Relaxed structures from a DFT study of the gas-phase reaction HfCpCl3 + B(OH)(OSiH3)2 → Hf(OB(OSiH3)2)Cl3 + CpH; second reactant: a molecular model of boron's hydroxyl, surface modeled: silica

They can include metastable forms and fragments. Learned potentials proposed many of the starting structures.

The reactants' complex (1 B, 5 C, 3 Cl, 12 H, 1 Hf, 3 O and 2 Si atoms, singlet), relaxed in ωB97X-D3(BJ):
27
pbc="F F F"
Hf 1.483 0.808 -0.388
C 2.873 -1.19 -0.763
H 3.644 -1.39 -0.019
C 1.533 -1.653 -0.724
H 1.091 -2.282 0.047
C 0.854 -1.116 -1.847
H -0.199 -1.263 -2.08
C 1.771 -0.319 -2.579
H 1.548 0.252 -3.479
C 3.02 -0.367 -1.91
H 3.924 0.171 -2.196
Cl 0.688 0.323 1.85
Cl 0.982 2.827 -1.617
Cl 3.461 1.779 0.49
O -0.873 0.865 -0.63
H -1.047 1.808 -0.769
B -1.71 0.213 0.302
O -1.733 -1.137 0.221
Si -2.338 -2.206 1.344
H -1.673 -3.502 1.077
H -2.032 -1.737 2.715
H -3.803 -2.34 1.161
O -2.506 0.92 1.142
Si -2.277 2.329 1.991
H -3.587 3.018 2.033
H -1.809 2.018 3.358
H -1.286 3.17 1.271
